Relaxed point defects in Ba2Bi2O5 (P21/c)

Each is one defect in a periodic cell, named by the atoms that it adds and removes. Nearby atoms may have rearranged, and its site needn't be the most stable one. Unless it was free, the lattice is the bulk crystal's, which may come from another functional.

N in place of one O atom (Ba12Bi12NO29, charge +1), loosely relaxed in r2SCAN:
54
Lattice="1.0892 7.5433 -6.0702 8.5047 0 -6.098 -6.3262 -7.5433 -6.0423" pbc="T T T"
Bi 3.349 -1.23 -13.861
Ba 5.122 3.16 -13.759
O 0.17 -3.124 -13.693
Ba -0.269 -0.57 -13.583
Bi 1.504 -4.707 -13.509
N 3.631 0.87 -13.273
O -2.893 -2.019 -12.358
O 4.653 -2.036 -12.396
O 2.533 0.444 -12.32
O -0.199 2.123 -11.896
O -0.27 -0.631 -10.857
Ba -2.713 0.551 -10.913
Bi 2.886 4.65 -10.754
Bi 2.936 -2.9 -10.729
Ba 4.663 0.569 -10.66
O 4.258 3.119 -10.551
O 7.022 6.885 -10.639
Bi 0.965 -6.622 -10.475
O 4.223 -4.502 -10.516
Ba -0.74 -3.172 -10.508
Ba 6.603 4.326 -10.481
Bi 0.877 1.063 -10.436
O 4.014 -1.803 -9.296
O -3.552 -1.589 -9.321
O 3.955 5.783 -9.328
O 1.578 3.564 -9.151
O -5.701 -3.718 -9.069
O 1.655 -3.745 -9.15
O -0.652 -5.794 -8.877
O -0.662 1.603 -8.862
O 6.767 1.726 -8.908
Ba -3.206 -4.376 -7.776
O -0.908 -3.051 -7.75
Bi 2.332 6.613 -7.756
Bi 2.316 -0.932 -7.744
Ba 4.125 3.193 -7.736
O -3.736 -6.899 -7.618
O 3.682 0.631 -7.569
O -0.965 4.366 -7.578
Bi 0.435 -4.657 -7.47
Ba 6.06 -0.6 -7.411
Bi 0.377 2.792 -7.411
Ba -1.466 -0.636 -7.31
O 3.362 -2.08 -6.306
O 1.048 -0.025 -6.118
O 1.117 7.514 -6.086
O -1.325 1.938 -5.871
O 6.22 2.03 -5.898
Ba 3.552 0.568 -4.748
Bi 1.815 4.683 -4.746
O -1.461 -0.693 -4.514
O 3.205 3.16 -4.533
Bi -0.159 0.908 -4.429
Ba -1.957 -3.196 -4.305

N in place of one O atom (Ba12Bi12NO29, charge +3, atomic moments summing to 1.4 μB), loosely relaxed in r2SCAN:
54
Lattice="1.0892 7.5433 -6.0702 8.5047 0 -6.098 -6.3262 -7.5433 -6.0423" pbc="T T T"
O 0.136 -2.962 -13.864
Bi 3.376 -0.893 -13.792
Ba 5.197 3.217 -13.786
O 4.749 0.668 -13.731
Bi 1.464 -4.526 -13.535
Ba -0.517 -0.573 -13.428
O 4.485 -1.944 -12.328
O 2.143 0.089 -12.204
O -0.166 -5.417 -11.932
O -0.174 2.042 -11.942
Bi 2.923 4.682 -10.941
O 7.072 6.936 -10.899
Ba 4.637 0.566 -10.817
O 4.286 -4.42 -10.651
Bi 2.906 -2.891 -10.737
O -0.43 -0.649 -10.707
O 4.292 3.174 -10.649
Ba 6.693 4.389 -10.571
Bi 0.925 0.895 -10.546
Bi 0.822 -6.48 -10.42
O -3.152 -4.482 -10.443
Ba -0.845 -3.176 -10.416
Ba -2.733 0.586 -10.38
O 3.703 5.989 -9.393
O 1.61 -4.085 -9.242
O -3.441 -1.817 -9.242
O 3.953 -1.82 -9.242
O -0.617 -5.96 -8.876
O 6.752 1.769 -8.863
O 1.774 3.961 -8.894
O -0.728 1.726 -8.824
Bi 2.089 5.866 -7.963
Bi 2.243 -0.912 -7.771
Ba 4.254 3.099 -7.843
O -0.889 -3.152 -7.658
O 3.601 0.635 -7.658
Ba -3.292 -4.206 -7.6
Ba 5.935 -0.594 -7.557
Bi 0.419 -4.752 -7.433
O -0.843 4.396 -7.427
O -4.247 -6.764 -7.265
Bi 0.335 2.658 -7.274
Ba -1.406 -0.657 -7.223
N -5.39 -6.696 -6.729
O 3.42 5.347 -6.453
O 3.338 -2.011 -6.3
O 1.052 -0.015 -6.087
O -1.221 1.938 -5.777
Ba 3.546 0.584 -4.869
Bi 1.839 4.6 -4.629
O -1.485 -0.709 -4.367
Ba -1.893 -3.272 -4.25
Bi -0.155 0.894 -4.258
O 0.561 3.649 -3.109

N in place of one O atom (Ba12Bi12NO29, atomic moments summing to 0.8 μB), loosely relaxed in r2SCAN:
54
Lattice="1.0892 7.5433 -6.0702 8.5047 0 -6.098 -6.3262 -7.5433 -6.0423" pbc="T T T"
Ba 5.22 3.182 -13.892
Bi 3.434 -0.913 -13.791
O 0.16 -3.124 -13.663
O 4.776 0.657 -13.609
Bi 1.505 -4.703 -13.502
Ba -0.282 -0.569 -13.492
O 4.51 -2.036 -12.368
O -2.921 -2.031 -12.322
O 2.188 -7.521 -12.141
O 2.194 0.007 -12.135
O -0.146 2.036 -11.928
Bi 2.891 -2.864 -10.787
Ba 4.647 0.539 -10.759
Ba -2.764 0.566 -10.778
O 4.242 -4.432 -10.656
O -0.401 -0.654 -10.659
Bi 2.996 4.669 -10.748
O 7.018 6.884 -10.664
Bi 0.939 -6.612 -10.466
Bi 0.938 0.924 -10.496
O 4.279 3.075 -10.485
Ba -0.814 -3.201 -10.449
Ba 6.622 4.337 -10.442
O 3.967 -1.779 -9.333
O -3.443 -1.744 -9.301
O 3.987 5.809 -9.274
O 1.627 -3.89 -9.186
O 1.655 3.771 -9.178
O -5.748 -3.797 -9.051
O -0.687 -5.807 -8.856
O 6.761 1.72 -8.895
O -0.715 1.757 -8.877
Ba -3.283 -4.345 -7.723
Bi 2.304 -0.91 -7.749
Ba 4.121 3.183 -7.711
Bi 2.338 6.627 -7.719
O -0.908 -3.093 -7.612
O 3.712 0.628 -7.59
O -0.932 4.446 -7.644
O -3.741 -6.883 -7.528
Bi 0.415 -4.686 -7.45
Ba -1.366 -0.555 -7.441
Ba 6.08 -0.558 -7.426
Bi 0.377 2.845 -7.445
N 3.34 -2.081 -6.257
O 1.062 0.169 -6.166
O 6.168 2.02 -5.86
O -1.155 2.123 -5.838
Ba 3.564 0.568 -4.725
Bi 1.801 4.683 -4.684
O -1.471 -0.633 -4.645
O 3.146 3.112 -4.54
Ba -1.909 -3.186 -4.401
Bi -0.12 0.929 -4.424

N in place of one O atom (Ba12Bi12NO29, charge +2, atomic moments summing to 0.7 μB), loosely relaxed in r2SCAN:
54
Lattice="1.0892 7.5433 -6.0702 8.5047 0 -6.098 -6.3262 -7.5433 -6.0423" pbc="T T T"
O 2.871 -3.542 -15.031
Bi 3.284 -1.422 -13.96
Ba 5.15 3.26 -13.725
O 0.168 -3.13 -13.613
Ba -0.313 -0.564 -13.567
Bi 1.458 -4.756 -13.423
N 3.776 0.782 -13.285
O 4.598 -2.095 -12.466
O 2.741 0.512 -12.446
O -2.934 -1.997 -12.34
O 2.175 -7.511 -12.15
O -0.097 -5.516 -11.885
O -0.161 2.143 -11.9
O -0.296 -0.599 -10.856
Ba -2.744 0.571 -10.902
Bi 2.922 -2.903 -10.725
Bi 2.883 4.663 -10.736
O 4.263 3.141 -10.573
O 7.018 6.889 -10.574
O 4.225 -4.483 -10.503
Ba -0.762 -3.135 -10.51
Ba 4.673 0.608 -10.477
Bi 0.955 -6.614 -10.4
Bi 0.846 1.088 -10.39
Ba 6.601 4.326 -10.4
O -3.567 -1.606 -9.356
O 3.984 -1.802 -9.284
O 3.935 5.775 -9.281
O 1.637 -3.788 -9.168
O 1.57 3.513 -9.186
O -0.664 1.61 -8.861
O 6.743 1.743 -8.882
O -0.661 -5.764 -8.843
Ba -3.194 -4.397 -7.787
O -0.928 -2.99 -7.738
Bi 2.295 -0.901 -7.734
Ba 4.096 3.224 -7.703
Bi 2.297 6.637 -7.747
O -3.763 -6.893 -7.617
O 3.681 0.652 -7.615
O -0.949 4.39 -7.603
Bi 0.396 -4.565 -7.459
Bi 0.376 2.805 -7.407
Ba -1.561 -0.592 -7.312
Ba 6.057 -0.61 -7.319
O 3.356 -2.009 -6.272
O 1.031 0.038 -6.128
O -1.316 1.992 -5.858
Bi 1.819 4.676 -4.783
Ba 3.541 0.564 -4.733
O -1.496 -0.657 -4.551
O 3.19 3.146 -4.569
Bi -0.163 0.913 -4.445
Ba -1.965 -3.173 -4.313

N in place of one O atom (Ba24Bi24NO59, charge -1), relaxed in r2SCAN:
108
Lattice="8.5047 7.5433 -6.098 8.5047 -7.5433 -6.098 -13.7417 0 -6.0145" pbc="T T T"
Bi 2.09 0.858 -16.649
O 0.223 1.825 -14.908
Ba -2.24 -4.336 -13.811
Bi 3.42 -0.913 -13.813
Ba -2.206 3.21 -13.829
O 0.13 -3.108 -13.676
O -2.675 0.659 -13.616
O 4.764 0.66 -13.623
Ba 7.126 -0.576 -13.515
Ba -0.301 -0.549 -13.5
Bi 1.452 2.805 -13.528
O 0.169 4.438 -13.532
O 4.488 -2.035 -12.378
O -2.911 -2.034 -12.341
O -2.905 5.522 -12.311
O 9.587 -0.006 -12.193
O 2.165 -0.025 -12.141
O -0.153 -5.515 -11.9
O -0.149 1.994 -11.881
O 7.28 2.014 -11.93
Ba -2.724 -6.961 -10.775
Bi 2.864 -2.851 -10.777
Bi 10.285 -2.883 -10.791
Ba -2.762 0.568 -10.767
Ba 4.661 0.553 -10.791
Ba 12.09 0.552 -10.833
Bi -4.504 4.71 -10.756
Bi 2.886 4.668 -10.783
Bi -4.561 -2.859 -10.731
O 7.02 -0.681 -10.671
O 14.423 -0.689 -10.728
O -3.211 -4.428 -10.553
O 4.202 -4.43 -10.622
O -0.406 -0.68 -10.621
O -3.179 3.118 -10.573
O 4.244 3.106 -10.628
O -0.368 6.875 -10.62
Bi 0.952 -6.618 -10.479
Bi -6.472 0.919 -10.451
Bi 0.944 0.891 -10.465
Bi 8.37 0.898 -10.507
Ba -0.805 4.326 -10.489
Ba 6.611 4.324 -10.491
Ba -0.844 -3.215 -10.449
Ba 6.581 -3.224 -10.433
O 11.361 -1.758 -9.361
O 3.933 -1.727 -9.35
O 3.95 5.794 -9.356
O -3.478 -1.722 -9.315
O -3.453 5.829 -9.307
O 9.068 -3.835 -9.177
O 9.059 3.659 -9.193
O 1.612 -3.763 -9.11
O 1.649 3.731 -9.125
O -5.771 3.783 -9.063
O -5.796 -3.714 -9.048
O -0.687 -5.811 -8.869
O 6.706 -5.802 -8.917
O -8.081 1.741 -8.85
O -0.677 1.714 -8.861
O 6.741 1.703 -8.897
Bi 9.741 -0.928 -7.754
Ba 4.108 3.207 -7.753
Ba -3.339 -4.339 -7.724
Ba 4.074 -4.327 -7.727
O 6.432 -3.121 -7.652
Bi -5.087 -0.912 -7.712
Bi 2.319 -0.892 -7.736
Ba -3.308 3.217 -7.727
O 6.486 4.414 -7.664
Bi 2.323 6.615 -7.741
O 3.65 -6.881 -7.621
O -0.969 -3.121 -7.588
O -11.082 0.65 -7.626
O -3.739 0.665 -7.554
O 3.673 0.673 -7.596
O -0.939 4.427 -7.631
Bi 7.827 2.836 -7.49
Ba 6.007 6.957 -7.486
Bi 0.385 -4.691 -7.438
Bi 7.773 -4.741 -7.428
Ba -8.78 -0.582 -7.395
Ba -1.381 -0.566 -7.4
Ba 6.021 -0.583 -7.42
Bi 0.395 2.847 -7.441
Bi -7.019 2.87 -7.42
O -4.002 -2.026 -6.286
O 3.413 -2.001 -6.324
O 3.429 5.517 -6.325
N 8.503 -7.356 -6.234
O 1.097 0.035 -6.068
O 8.507 -0.006 -6.098
O -6.308 0.018 -6.034
O 6.162 -5.481 -5.873
O 6.192 2.028 -5.867
O -1.232 2.039 -5.837
O 3.096 -4.478 -4.704
Bi 1.814 -2.846 -4.698
Ba 3.547 0.532 -4.674
Ba -3.862 0.569 -4.692
O -1.5 -0.658 -4.57
O 5.937 -0.667 -4.582
O 3.149 3.102 -4.571
Ba 5.463 -3.222 -4.383
Bi -0.164 0.932 -4.387
Ba 5.507 4.323 -4.415
O 3.049 -1.889 -3.31
Bi 1.202 -0.854 -1.611

One interstitial Ag atom (AgBa12Bi12O30, charge +1), loosely relaxed in r2SCAN:
55
Lattice="1.0892 7.5433 -6.0702 8.5047 0 -6.098 -6.3262 -7.5433 -6.0423" pbc="T T T"
O 3.239 -0.119 -18.089
Bi 3.472 -0.948 -13.774
O 4.845 0.607 -13.755
Ba 5.12 3.184 -13.804
Ba -0.313 -0.486 -13.466
O -2.851 -2.045 -12.29
O 4.584 -2.026 -12.33
O 2.285 0.052 -12.151
O -0.039 2.048 -11.87
Ba 4.694 0.584 -10.759
Bi 2.877 -2.804 -10.742
O -0.2 -0.718 -10.663
Bi 2.793 4.709 -10.726
O 6.924 6.885 -10.662
O 4.189 -4.491 -10.606
O 4.11 3.105 -10.583
Ba 6.467 4.369 -10.587
Ba -0.829 -3.241 -10.477
Bi 1.07 0.924 -10.476
Bi 0.837 -6.634 -10.438
Ba -2.513 0.366 -10.356
O -3.43 -1.891 -9.258
O 3.982 -1.773 -9.29
O 8.914 3.754 -9.259
O 3.891 5.854 -9.323
O 1.644 -3.747 -9.133
O 6.605 1.77 -8.953
O 1.597 3.836 -8.993
O -0.746 -5.737 -8.847
O -0.642 1.664 -8.848
Ba -3.173 -4.299 -7.833
Ba 4.025 3.17 -7.757
Bi 2.304 -0.944 -7.71
O 6.305 4.534 -7.74
Bi 2.361 6.569 -7.671
O -0.87 -3.089 -7.562
O 3.661 0.615 -7.565
Bi 7.643 3.005 -7.628
O -1.033 4.371 -7.552
Ba 6.046 -0.576 -7.461
O -3.807 -6.847 -7.379
Bi 0.431 -4.687 -7.435
Bi 0.348 2.825 -7.389
Ba -1.308 -0.619 -7.185
O 3.348 -2.075 -6.272
Ag -5.348 -5.641 -6.036
O 1.085 -0.01 -6.005
O 6.135 2.025 -5.882
O -1.282 1.946 -5.806
Ba 3.505 0.555 -4.763
Bi 1.778 4.678 -4.721
O 3.082 3.074 -4.561
O -1.445 -0.693 -4.412
Ba -1.934 -3.238 -4.315
Bi -0.151 0.945 -4.331

One interstitial Ag atom (AgBa12Bi12O30, charge +3), loosely relaxed in r2SCAN:
55
Lattice="1.0892 7.5433 -6.0702 8.5047 0 -6.098 -6.3262 -7.5433 -6.0423" pbc="T T T"
Bi 3.51 -1.014 -13.752
O 4.869 0.532 -13.81
Ba 5.162 3.129 -13.788
Bi 1.369 -4.568 -13.605
Ba -0.268 -0.475 -13.487
O -2.891 -1.959 -12.353
O 4.65 -2.041 -12.29
O 2.308 0.005 -12.198
O 0.051 -5.384 -11.984
O -5.142 -0.049 -12.014
O 0.008 2.061 -11.916
Bi 2.903 -2.838 -10.76
Ba 4.618 0.611 -10.799
O -0.202 -0.696 -10.712
Bi 2.82 4.714 -10.724
O 6.995 6.967 -10.735
O 4.127 3.124 -10.571
Ba 6.445 4.461 -10.622
Bi 0.961 -6.622 -10.467
O 4.225 -4.485 -10.528
Bi 1.065 0.925 -10.489
Ba -0.687 -3.193 -10.445
Ba -2.521 0.333 -10.305
O -3.399 -1.981 -9.3
O 3.901 -1.666 -9.293
O 3.932 5.827 -9.307
O 1.727 -3.547 -9.027
O 1.626 3.845 -8.98
O -0.662 -5.673 -8.89
O -0.567 1.631 -8.872
O 6.65 1.702 -8.884
Ba -3.019 -4.305 -7.942
O 6.434 4.534 -7.898
Bi 2.43 -1.011 -7.8
Bi 2.374 6.637 -7.812
Ba 4.07 3.176 -7.745
O -1.035 4.378 -7.656
O -3.761 -6.807 -7.613
O -0.787 -3.063 -7.47
Ba 6.085 -0.599 -7.46
O 3.696 0.61 -7.532
Bi 0.377 2.879 -7.452
Bi 0.492 -4.686 -7.408
Ba -1.242 -0.593 -7.148
O 3.371 -2.074 -6.267
Ag -5.117 -5.606 -6.131
O -1.524 1.995 -5.835
O 1.002 0.295 -5.6
Bi 1.945 4.696 -4.905
O 3.306 3.158 -4.831
Ba 3.515 0.603 -4.735
Ba -1.906 -3.236 -4.383
O -1.443 -0.618 -4.259
Bi -0.393 1.167 -4.347
O 0.478 2.93 -3.569

One interstitial Ag atom (AgBa12Bi12O30, charge -1), loosely relaxed in r2SCAN:
55
Lattice="1.0892 7.5433 -6.0702 8.5047 0 -6.098 -6.3262 -7.5433 -6.0423" pbc="T T T"
O 2.699 -3.609 -15.069
Bi 3.646 -0.935 -13.875
O 4.914 0.711 -13.865
O 0.079 -3.055 -13.559
Ba -0.315 -0.486 -13.604
Ba 5.488 3.195 -13.646
Bi 1.416 -4.642 -13.516
O 2.152 0.346 -12.349
O -5.194 -0.161 -12.002
O -0.339 2.173 -11.876
Ag 2.017 -1.549 -11.342
Bi 2.93 4.769 -10.917
Ba 4.666 0.544 -10.79
O 4.248 3.138 -10.76
O -0.373 -0.575 -10.729
Ba -2.755 0.549 -10.705
O 6.871 6.819 -10.65
Ba -1.028 -3.171 -10.56
Bi 2.408 -3.968 -10.496
Bi 0.844 1.158 -10.451
Ba 6.586 4.344 -10.452
Bi 0.893 -6.78 -10.415
O 4.399 -4.479 -10.373
O -3.424 -1.784 -9.417
O 3.937 5.797 -9.361
O 1.61 3.642 -9.325
O 4.331 -1.622 -9.137
O -0.634 -5.73 -8.892
O 6.613 1.886 -8.91
O -0.634 1.757 -8.798
O 1.999 -3.625 -8.437
Bi 2.611 -1.109 -8.01
Ba 4.11 3.195 -7.947
O -0.94 -3.083 -7.824
Ba -3.307 -4.291 -7.711
O 3.622 0.733 -7.654
Bi 2.312 6.616 -7.716
O -3.778 -6.888 -7.465
Bi 0.566 2.893 -7.475
O -0.694 4.528 -7.527
Ba -1.215 -0.572 -7.355
Ba 6.066 -0.492 -7.44
Bi 0.311 -4.676 -7.316
O -3.58 -1.846 -6.401
O 3.36 5.381 -6.357
O 3.525 -1.953 -6.271
O 1.077 -0.066 -5.925
O 6.169 1.922 -5.845
O -1.065 2.14 -5.832
Ba 3.512 0.56 -4.906
Bi 1.708 4.672 -4.724
O -1.462 -0.519 -4.498
O 3.016 3.068 -4.492
Bi -0.041 0.969 -4.402
Ba -2.075 -2.987 -4.292

One interstitial Ag atom (AgBa12Bi12O30, atomic moments summing to 0.7 μB), loosely relaxed in r2SCAN:
55
Lattice="1.0892 7.5433 -6.0702 8.5047 0 -6.098 -6.3262 -7.5433 -6.0423" pbc="T T T"
O 2.728 -3.709 -15.09
Bi 3.533 -0.958 -13.815
Ba -0.369 -0.439 -13.746
O 4.931 0.556 -13.553
Ba 5.419 3.113 -13.62
Bi 1.488 -4.662 -13.477
O 0.21 -2.998 -13.461
O 2.13 0.37 -12.564
O 4.505 -2.136 -12.309
O 9.555 7.453 -12.15
O -0.307 2.21 -11.902
Ag 1.459 -1.392 -11.398
Bi 2.984 4.715 -10.856
Ba -2.806 0.49 -10.783
Ba 4.548 0.505 -10.755
O -0.448 -0.505 -10.681
O 4.313 3.117 -10.719
Bi 3.016 -3.289 -10.604
Bi 0.911 -6.582 -10.461
Ba -0.981 -3.196 -10.463
O 6.997 6.919 -10.528
Bi 0.838 1.254 -10.424
Ba 6.65 4.373 -10.419
O -3.374 -1.816 -9.35
O 4.093 -1.92 -9.261
O 1.654 3.574 -9.329
O 4.009 5.767 -9.334
O -0.664 -5.662 -8.938
O 6.637 1.889 -8.888
O 1.93 -3.813 -8.774
O -0.544 1.734 -8.749
Bi 2.456 -1.112 -7.901
Ba 4.2 3.182 -7.859
O 3.641 0.628 -7.811
Ba -3.257 -4.326 -7.728
O -0.891 -3.046 -7.735
Bi 2.279 6.6 -7.725
O -0.724 4.509 -7.587
O -3.83 -6.884 -7.516
Bi 0.4 -4.665 -7.387
Ba -1.215 -0.553 -7.379
Ba 6.051 -0.538 -7.444
Bi 0.581 2.911 -7.395
O 3.568 -1.962 -6.291
O 3.346 5.424 -6.34
O 1.102 -0.005 -5.987
O 6.101 1.975 -5.886
O -1.017 2.197 -5.818
Ba 3.517 0.568 -4.914
Bi 1.749 4.675 -4.68
O -1.54 -0.512 -4.556
O 3.04 3.054 -4.555
Bi -0.086 0.961 -4.382
Ba -1.888 -3.052 -4.308
O -3.937 -4.597 -4.13

One interstitial Ag atom (AgBa12Bi12O30, charge +2, atomic moments summing to 0.9 μB), loosely relaxed in r2SCAN:
55
Lattice="1.0892 7.5433 -6.0702 8.5047 0 -6.098 -6.3262 -7.5433 -6.0423" pbc="T T T"
Bi 3.474 -0.936 -13.77
O 4.851 0.61 -13.767
Ba 5.112 3.184 -13.827
Ba -0.305 -0.473 -13.462
O -2.928 -2.08 -12.271
O 4.582 -2.013 -12.324
O 2.281 0.056 -12.152
O -0.091 -5.474 -11.958
O -5.243 -0.153 -11.967
O -0.021 2.064 -11.88
Bi 2.87 -2.8 -10.773
Ba 4.684 0.579 -10.762
O 4.175 -4.495 -10.699
O -0.209 -0.7 -10.668
Bi 2.787 4.701 -10.727
O 6.923 6.914 -10.698
O 4.097 3.1 -10.565
Ba 6.442 4.38 -10.6
Ba -0.81 -3.219 -10.455
Bi 1.071 0.933 -10.474
Bi 0.851 -6.632 -10.407
Ba -2.51 0.377 -10.338
O 3.962 -1.787 -9.303
O 3.89 5.844 -9.309
O 1.649 -3.777 -9.169
O -3.411 -1.891 -9.248
O 8.931 3.797 -9.202
O 1.59 3.889 -8.955
O -0.727 -5.745 -8.861
O -0.645 1.699 -8.851
O 6.597 1.77 -8.949
Ba -3.142 -4.304 -7.801
Ba 3.994 3.143 -7.763
Bi 2.306 -0.954 -7.714
O 6.281 4.53 -7.713
Bi 2.349 6.54 -7.717
O -0.85 -3.087 -7.569
Bi 7.592 2.995 -7.613
Ba 6.046 -0.588 -7.472
O 3.675 0.591 -7.546
O -1.049 4.378 -7.52
O -3.813 -6.876 -7.394
Bi 0.446 -4.686 -7.437
Bi 0.331 2.839 -7.37
Ba -1.303 -0.619 -7.184
O 3.321 -2.098 -6.261
Ag -5.363 -5.702 -6.077
O 1.087 0 -6.002
O -1.262 1.96 -5.806
Ba 3.486 0.543 -4.748
Bi 1.821 4.684 -4.702
O 3.098 3.075 -4.56
O -1.444 -0.686 -4.412
Ba -1.936 -3.231 -4.312
Bi -0.142 0.935 -4.338

One interstitial Cl atom (Ba12Bi12ClO30, charge -1), loosely relaxed in r2SCAN:
55
Lattice="1.0892 7.5433 -6.0702 8.5047 0 -6.098 -6.3262 -7.5433 -6.0423" pbc="T T T"
Bi 3.301 -0.938 -13.807
Ba 5.071 3.203 -13.792
O 0.247 -3.109 -13.552
Ba -0.293 -0.588 -13.567
O 4.586 0.678 -13.62
Bi 1.618 -4.661 -13.477
O 7.414 4.318 -13.373
O 4.444 -2.063 -12.432
O -2.813 -2.01 -12.351
O 2.084 -0.111 -12.079
O -0.274 2.055 -11.961
Ba -2.838 0.601 -11.04
Bi 2.851 -2.876 -10.774
Ba 4.65 0.397 -10.783
O 4.146 -4.494 -10.653
Ba -0.769 -3.192 -10.686
O -0.476 -0.587 -10.553
Bi 3.044 4.339 -10.587
O 7.042 6.839 -10.555
Bi 0.977 -6.665 -10.458
Bi 0.882 0.984 -10.542
Ba 6.705 4.265 -10.509
O 4.516 2.891 -10.337
O -3.576 -1.582 -9.401
O 3.98 -1.921 -9.315
O 4.054 5.694 -9.302
O 1.59 -3.908 -9.215
O -5.719 -3.732 -9.093
O -0.619 -5.932 -8.887
O -0.668 1.839 -8.863
O 6.908 1.837 -8.888
O 1.767 3.78 -8.747
O -1.145 -3.174 -8.173
Ba -1.59 -0.513 -7.904
O -3.778 -6.93 -7.754
Ba -3.345 -4.339 -7.793
Bi 2.365 6.463 -7.826
Bi 2.301 -0.82 -7.673
O 3.852 0.553 -7.692
Bi 0.267 -4.548 -7.563
Ba 4.235 3.054 -7.649
Ba 6.114 -0.64 -7.369
Bi 0.37 2.734 -7.241
O 1.378 0.614 -6.311
O 3.265 -2.046 -6.22
O 1.131 7.434 -6.113
Cl -0.088 -1.846 -5.881
O 6.265 1.963 -5.899
O -1.403 1.657 -5.822
Bi 1.832 4.708 -4.775
Ba 3.55 0.528 -4.671
O 3.201 3.143 -4.565
Bi -0.276 0.765 -4.308
Ba -2.048 -3.255 -4.104
O -1.672 -0.701 -3.808

One interstitial Cl atom (Ba12Bi12ClO30, charge +1), loosely relaxed in r2SCAN:
55
Lattice="1.0892 7.5433 -6.0702 8.5047 0 -6.098 -6.3262 -7.5433 -6.0423" pbc="T T T"
O 3.26 -0.117 -18.031
O 2.785 -3.577 -15.11
Bi 3.56 -1.174 -14.054
O 4.807 0.538 -13.936
Ba 5.104 3.12 -13.777
O 7.413 4.507 -13.581
Bi 1.409 -4.558 -13.513
Ba -0.338 -0.673 -13.464
O 4.46 -2.067 -12.336
O -2.9 -2.016 -12.347
Cl 2.32 0.438 -12.205
O 1.493 -2.582 -12.09
O -0.063 2.369 -11.816
Bi 2.792 4.705 -10.765
O 4.201 -4.45 -10.711
Bi 2.997 -2.822 -10.746
Ba -2.906 0.55 -10.697
O -0.503 -0.428 -10.617
Ba 4.869 0.664 -10.626
O 4.143 3.142 -10.634
O 6.975 6.951 -10.561
Ba -0.821 -3.073 -10.518
Ba 6.501 4.414 -10.549
Bi 0.886 -6.546 -10.416
Bi 0.685 1.234 -10.174
O -3.398 -1.865 -9.357
O 4.044 -1.649 -9.413
O 3.822 5.848 -9.335
O 1.741 -3.596 -9.213
O 1.499 3.706 -9.106
O 6.812 1.648 -8.966
O -0.727 -5.75 -8.78
O -0.904 1.924 -8.792
O 6.23 4.322 -7.954
O -1.003 -2.99 -7.774
Bi 2.314 -0.848 -7.751
Ba -3.267 -4.391 -7.747
Ba 3.953 3.192 -7.744
Bi 2.299 6.665 -7.68
O 3.751 0.637 -7.645
O -3.751 -6.886 -7.498
Bi 0.313 -4.522 -7.432
Ba -1.35 -0.506 -7.398
Ba 6.099 -0.482 -7.326
Bi 0.272 2.952 -7.32
O 3.3 -1.99 -6.268
O 1.095 0.29 -6.289
O 6.155 2.047 -5.869
O -1.315 2.052 -5.797
Bi 1.787 4.628 -4.772
Ba 3.532 0.569 -4.725
O -1.315 -0.659 -4.629
O 3.129 3.07 -4.614
Bi -0.111 1.003 -4.395
Ba -1.988 -3.07 -4.255

One interstitial Cl atom (Ba12Bi12ClO30, atomic moments summing to 0.9 μB), loosely relaxed in r2SCAN:
55
Lattice="1.0892 7.5433 -6.0702 8.5047 0 -6.098 -6.3262 -7.5433 -6.0423" pbc="T T T"
O 2.772 -3.624 -15.194
O 0.093 -2.978 -13.83
Bi 3.482 -0.825 -13.822
Ba 5.049 3.222 -13.844
O 4.861 0.698 -13.593
Bi 1.446 -4.488 -13.521
Ba -0.233 -0.493 -13.49
O -2.818 -1.97 -12.368
O 2.2 0.278 -12.353
O 4.421 -1.977 -12.314
Cl 2.323 -7.108 -12.198
O -0.187 2.058 -11.873
O -0.139 -5.201 -11.79
Bi 2.794 -2.816 -10.781
Ba 4.648 0.604 -10.776
Bi 2.905 4.674 -10.847
Bi -4.46 -2.668 -10.666
O -0.176 -0.662 -10.715
Ba -2.498 0.668 -10.651
O 4.236 3.104 -10.667
O 4.14 -4.392 -10.637
O 6.931 7.115 -10.586
Bi 1.009 1.007 -10.464
Ba 6.613 4.481 -10.529
Ba -0.932 -3.048 -10.331
Bi 0.684 -6.278 -10.177
O 3.821 -1.667 -9.351
O 4.066 5.742 -9.424
O -3.194 -1.604 -9.212
O 1.504 -3.8 -9.116
O -0.586 1.635 -8.969
O 1.738 4.028 -9.047
O -0.893 -5.576 -8.784
O 6.721 1.806 -8.813
O -1.198 4.307 -8.045
Bi 2.538 6.423 -7.993
O -3.663 -6.925 -7.861
Ba -3.374 -4.361 -7.742
Bi 2.318 -0.849 -7.683
Ba 4.163 3.194 -7.749
O 3.693 0.681 -7.538
Bi 0.336 3.04 -7.457
O -1.032 -3.01 -7.422
Ba 6.025 -0.694 -7.428
Bi 0.306 -4.582 -7.313
Ba -1.293 -0.445 -7.319
O 3.468 -1.996 -6.334
O 0.305 4.931 -6.114
O 1.131 -0.108 -5.874
O -1.224 2.074 -5.847
Ba 3.463 0.643 -4.682
O 3.044 3.173 -4.628
Ba -1.992 -3.107 -4.519
O -1.504 -0.565 -4.468
Bi -0.172 1.029 -4.344
